Relaxed crystal structures

Ba3Ti6Ta2O21 (P63/mcm), relaxed in r2SCAN:
{"group": "P6_3/mcm", "cell": {"a": 8.953, "c": 11.849}, "sites": [["Ba", "6g", 0.4043, 0, 0.25], ["Ti", "12k", 0.2366, 0, 0.596], ["Ta", "4d", "1/3", "2/3", 0], ["O", "6g", 0.795, 0, 0.25], ["O", "12k", 0.2019, 0, 0.0739], ["O", "24l", 0.1669, 0.4804, 0.5999]]}

Ba3Ta4O12 (P4/mmm), relaxed in r2SCAN:
{"group": "P4/mmm", "cell": {"a": 8.09, "c": 4.044}, "sites": [["Ba", "1c", 0.5, 0.5, 0], ["Ba", "2f", 0, 0.5, 0], ["Ta", "4k", 0.2436, 0.2436, 0.5], ["O", "4j", 0.2525, 0.2525, 0], ["O", "4m", 0.2562, 0, 0.5], ["O", "4o", 0.2491, 0.5, 0.5]]}

Ba2TiTaO6 (P4/mmm), relaxed in r2SCAN:
{"group": "P4/mmm", "cell": {"a": 4.048, "c": 8.14}, "sites": [["Ba", "2g", 0, 0, 0.236], ["Ti", "1c", 0.5, 0.5, 0], ["Ta", "1d", 0.5, 0.5, 0.5], ["O", "2h", 0.5, 0.5, 0.2554], ["O", "2f", 0, 0.5, 0], ["O", "2e", 0, 0.5, 0.5]]}

Ba8Ta9O27 (P4/mmm), relaxed in r2SCAN:
{"group": "P4/mmm", "cell": {"a": 12.21, "c": 4.075}, "sites": [["Ba", "4l", 0.3281, 0, 0], ["Ba", "4j", 0.3315, 0.3315, 0], ["Ta", "4k", 0.1619, 0.1619, 0.5], ["Ta", "4o", 0.1661, 0.5, 0.5], ["Ta", "1d", 0.5, 0.5, 0.5], ["O", "4j", 0.1685, 0.1685, 0], ["O", "4n", 0.1667, 0.5, 0], ["O", "1c", 0.5, 0.5, 0], ["O", "4m", 0.1708, 0, 0.5], ["O", "2e", 0, 0.5, 0.5], ["O", "8q", 0.1661, 0.3327, 0.5], ["O", "4o", 0.333, 0.5, 0.5]]}

Ba4TiTa3O12 (P4/mmm), relaxed in r2SCAN:
{"group": "P4/mmm", "cell": {"a": 8.166, "c": 4.073}, "sites": [["Ba", "4k", 0.2435, 0.2435, 0.5], ["Ti", "1a", 0, 0, 0], ["Ta", "2f", 0, 0.5, 0], ["Ta", "1c", 0.5, 0.5, 0], ["O", "1b", 0, 0, 0.5], ["O", "2e", 0, 0.5, 0.5], ["O", "1d", 0.5, 0.5, 0.5], ["O", "4l", 0.2561, 0, 0], ["O", "4n", 0.2514, 0.5, 0]]}

Ba4TiTa3O12 (P4/mmm), relaxed in PBEsol:
{"group": "P4/mmm", "cell": {"a": 8.103, "c": 4.047}, "sites": [["Ba", "4k", 0.2432, 0.2432, 0.5], ["Ti", "1a", 0, 0, 0], ["Ta", "2f", 0, 0.5, 0], ["Ta", "1c", 0.5, 0.5, 0], ["O", "1b", 0, 0, 0.5], ["O", "2e", 0, 0.5, 0.5], ["O", "1d", 0.5, 0.5, 0.5], ["O", "4l", 0.2514, 0, 0], ["O", "4n", 0.2502, 0.5, 0]]}

Ba4Ti3TaO12 (P4/mmm), relaxed in r2SCAN:
{"group": "P4/mmm", "cell": {"a": 8.053, "c": 4.024}, "sites": [["Ba", "4k", 0.2567, 0.2567, 0.5], ["Ta", "1a", 0, 0, 0], ["Ti", "2f", 0, 0.5, 0], ["Ti", "1c", 0.5, 0.5, 0], ["O", "1b", 0, 0, 0.5], ["O", "2e", 0, 0.5, 0.5], ["O", "1d", 0.5, 0.5, 0.5], ["O", "4l", 0.2474, 0, 0], ["O", "4n", 0.2494, 0.5, 0]]}

Ba9TiTa8O27 (P4/mmm), relaxed in r2SCAN:
{"group": "P4/mmm", "cell": {"a": 12.259, "c": 4.082}, "sites": [["Ba", "4k", 0.1611, 0.1611, 0.5], ["Ba", "4o", 0.1664, 0.5, 0.5], ["Ba", "1d", 0.5, 0.5, 0.5], ["Ti", "1a", 0, 0, 0], ["Ta", "4l", 0.3322, 0, 0], ["Ta", "4j", 0.3329, 0.3329, 0], ["O", "1b", 0, 0, 0.5], ["O", "4m", 0.334, 0, 0.5], ["O", "4k", 0.3334, 0.3334, 0.5], ["O", "4l", 0.1691, 0, 0], ["O", "2f", 0, 0.5, 0], ["O", "8p", 0.1665, 0.3338, 0], ["O", "4n", 0.3332, 0.5, 0]]}

Ba4TiTa3O12 (Im-3m), relaxed in r2SCAN:
{"group": "Im-3m", "cell": {"a": 8.154}, "sites": [["Ba", "8c", 0.25, 0.25, 0.25], ["Ti", "2a", 0, 0, 0], ["Ta", "6b", 0, 0.5, 0.5], ["O", "12e", 0.2536, 0, 0], ["O", "12d", 0.25, 0, 0.5]]}
